Relaxed structures: YGaO3

The amount of Hf in YGaO3 was varied, by putting it in place of one Y atom in cells of 40 and 20 atoms. In each cell the atoms and the lattice relaxed.

Hf substituting for Y in YGaO3 (Pnma), 12.5% Hf, relaxed in r2SCAN (our DFT code):
40
Lattice="-5.5736 0 -5.2407 5.5746 0 -5.2417 -0.0005 -7.5853 5.2412" pbc="T T T"
Y -0.374 -1.905 -7.759
O 1.089 -0.438 -6.855
O 1.096 -3.374 -6.834
O -1.7 -3.408 -6.233
O -1.717 -0.438 -6.23
O 3.874 -0.385 -6.234
O -0.234 -5.689 -5.839
Y -3.177 -1.936 -5.346
Y 2.397 -1.856 -5.346
Ga -0.007 -0.005 -5.27
Ga 0.009 -3.806 -5.245
O 0.211 -1.915 -4.662
O 1.626 -4.319 -4.153
O -0.988 -7.078 -3.55
O -0.988 -4.3 -3.55
O -2.557 -1.904 -3.199
O 3.017 -1.889 -3.2
Hf 0.426 -5.689 -2.786
Ga -2.781 -7.577 -2.595
Ga -2.781 -3.801 -2.595
Ga 2.788 -3.789 -2.619
Ga -2.786 -0.003 -2.619
Y -0.374 -1.887 -2.518
O -3.008 -5.689 -2.041
O 2.45 -5.689 -2.037
O 1.089 -3.355 -1.614
O 1.096 -0.419 -1.592
O -1.717 -3.355 -0.989
O -0.202 -5.689 -0.802
Ga -5.565 -7.572 -0.003
Ga -0.008 -3.788 -0.029
Y -2.388 -5.689 0.091
Y 3.171 -5.689 0.096
O 0.211 -1.878 0.579
O 1.706 -7.161 1.007
O 1.706 -4.217 1.007
O -3.949 -7.059 1.089
O -1.1 -7.12 1.568
O -1.1 -4.258 1.568
Y 0.401 -5.689 2.515

Hf substituting for Y in YGaO3 (Pnma), 12.5% Hf, relaxed in PBEsol (our DFT code):
40
Lattice="-5.5737 0 -5.2245 5.5732 0 -5.2239 0.0003 -7.5721 5.2242" pbc="T T T"
Y -0.386 -1.9 -7.727
O 1.091 -3.354 -6.819
O 1.081 -0.441 -6.841
O -1.705 -3.391 -6.209
O -1.723 -0.447 -6.203
O 3.869 -0.395 -6.208
O -0.244 -5.679 -5.84
Y -3.187 -1.936 -5.336
Y 2.386 -1.85 -5.336
Ga -0.009 -0.004 -5.25
Ga 0.009 -3.798 -5.229
O 0.221 -1.909 -4.63
O 1.629 -4.323 -4.144
O -0.986 -7.06 -3.537
O -0.986 -4.298 -3.537
O -2.548 -1.9 -3.208
O 3.025 -1.886 -3.207
Hf 0.432 -5.679 -2.777
Ga -2.781 -7.565 -2.588
Ga -2.781 -3.793 -2.588
Ga 2.79 -3.783 -2.612
Ga -2.784 -0.003 -2.612
Y -0.385 -1.886 -2.503
O -3.016 -5.679 -2.017
O 2.443 -5.679 -2.012
O 1.081 -3.345 -1.617
O 1.091 -0.433 -1.594
O -1.723 -3.339 -0.979
O -0.214 -5.679 -0.806
Ga -5.564 -7.56 -0.005
Ga -0.008 -3.782 -0.026
Y -2.378 -5.679 0.099
Y 3.183 -5.679 0.102
O 0.221 -1.877 0.594
O 1.711 -7.138 0.998
O 1.711 -4.22 0.998
O -3.944 -7.035 1.08
O -1.094 -7.097 1.569
O -1.094 -4.261 1.569
Y 0.412 -5.679 2.499

Hf substituting for Y in YGaO3 (Pnma), 12.5% Hf, relaxed in vdW-DF3-opt1 (Quantum ESPRESSO):
40
Lattice="-5.5846 0 -5.2291 5.584 0 -5.2284 0.0003 -7.5726 5.2288" pbc="T T T"
Y -0.388 -1.901 -7.735
O 1.092 -3.357 -6.828
O 1.082 -0.441 -6.849
O -1.71 -3.394 -6.21
O -1.728 -0.445 -6.205
O 3.875 -0.393 -6.21
O -0.243 -5.679 -5.845
Y -3.195 -1.935 -5.339
Y 2.389 -1.852 -5.339
Ga -0.009 -0.005 -5.256
Ga 0.011 -3.799 -5.233
O 0.22 -1.91 -4.635
O 1.634 -4.322 -4.151
O -0.983 -7.059 -3.535
O -0.983 -4.3 -3.535
O -2.554 -1.901 -3.21
O 3.03 -1.885 -3.209
Hf 0.431 -5.679 -2.776
Ga -2.786 -7.565 -2.59
Ga -2.786 -3.794 -2.59
Ga 2.794 -3.783 -2.614
Ga -2.79 -0.003 -2.615
Y -0.388 -1.885 -2.506
O -3.021 -5.679 -2.019
O 2.442 -5.679 -2.015
O 1.082 -3.345 -1.62
O 1.092 -0.429 -1.599
O -1.728 -3.341 -0.976
O -0.214 -5.679 -0.811
Ga -5.573 -7.56 -0.005
Ga -0.008 -3.781 -0.027
Y -2.382 -5.679 0.099
Y 3.191 -5.679 0.1
O 0.22 -1.876 0.594
O 1.716 -7.14 0.995
O 1.716 -4.219 0.995
O -3.95 -7.037 1.078
O -1.094 -7.1 1.574
O -1.094 -4.259 1.574
Y 0.415 -5.679 2.502

Hf substituting for Y in YGaO3 (Pnma), 25% Hf, relaxed in r2SCAN (our DFT code):
20
Lattice="0.0012 0 5.1992 5.6132 0 0.0013 0 7.6296 0" pbc="T T T"
Y 3.229 1.907 0.096
O 0.227 5.722 0.591
O 1.644 0.538 1.047
O 1.644 3.277 1.047
O 4.636 0.55 1.63
O 4.636 3.265 1.63
O 3.054 5.722 2.033
Hf 0.456 1.907 2.401
Ga 2.807 0.005 2.633
Ga 2.807 3.809 2.633
Y 5.229 5.722 2.711
O 2.448 1.907 3.195
O 1.089 4.263 3.609
O 1.089 7.182 3.609
O 3.878 4.216 4.274
O 3.878 7.229 4.274
O 5.363 1.907 4.356
Y 2.401 5.722 5.1
Ga 0.008 0.019 5.167
Ga 0.008 3.796 5.167

Hf substituting for Y in YGaO3 (Pnma), 25% Hf, relaxed in PBEsol (our DFT code):
20
Lattice="0.002 0 5.1856 5.6071 0 0.0022 0 7.6245 0" pbc="T T T"
Y 3.233 1.906 0.102
O 0.24 5.718 0.607
O 1.647 0.548 1.044
O 1.647 3.264 1.044
O 4.628 0.555 1.631
O 4.628 3.257 1.631
O 3.063 5.718 2.007
Hf 0.459 1.906 2.395
Ga 2.809 0.005 2.623
Ga 2.809 3.807 2.623
Y 5.218 5.718 2.709
O 2.435 1.906 3.207
O 1.086 4.27 3.592
O 1.086 7.167 3.592
O 5.348 1.906 4.335
O 3.869 4.222 4.268
O 3.869 7.215 4.268
Y 2.393 5.718 5.077
Ga 0.009 0.016 5.154
Ga 0.009 3.796 5.154

Hf substituting for Y in YGaO3 (Pnma), 25% Hf, relaxed in vdW-DF3-opt1 (Quantum ESPRESSO):
20
Lattice="0.003 0 5.1889 5.6182 0 0.0033 0 7.6267 0" pbc="T T T"
Y 3.241 1.907 0.101
O 0.239 5.72 0.608
O 1.65 0.548 1.039
O 1.65 3.265 1.039
O 4.645 0.557 1.637
O 4.645 3.257 1.637
O 3.069 5.72 2.009
Hf 0.459 1.907 2.4
Ga 2.814 0.006 2.625
Ga 2.814 3.807 2.625
Y 5.226 5.72 2.713
O 2.435 1.907 3.21
O 1.087 4.27 3.591
O 1.087 7.17 3.591
O 5.36 1.907 4.334
O 3.877 4.221 4.276
O 3.877 7.219 4.276
Y 2.397 5.72 5.082
Ga 0.011 0.015 5.157
Ga 0.011 3.799 5.157

Hf substituting for Y in YGaO3 (Pnma), 25% Hf, relaxed in HSE06 (our DFT code):
20
Lattice="0.0008 0 5.1977 5.6013 0 0.0009 0 7.6515 0" pbc="T T T"
Y 3.221 1.913 0.097
O 0.24 5.739 0.603
O 1.639 0.549 1.051
O 1.639 3.276 1.051
O 4.625 0.56 1.617
O 4.625 3.266 1.617
O 3.056 5.739 2.028
Hf 0.451 1.913 2.393
Ga 2.798 0.004 2.635
Ga 2.798 3.822 2.635
Y 5.22 5.739 2.71
O 2.434 1.913 3.203
O 1.087 4.287 3.615
O 1.087 7.19 3.615
O 5.344 1.913 4.345
O 3.871 4.235 4.27
O 3.871 7.242 4.27
Y 2.401 5.739 5.098
Ga 0.007 0.017 5.164
Ga 0.007 3.809 5.164
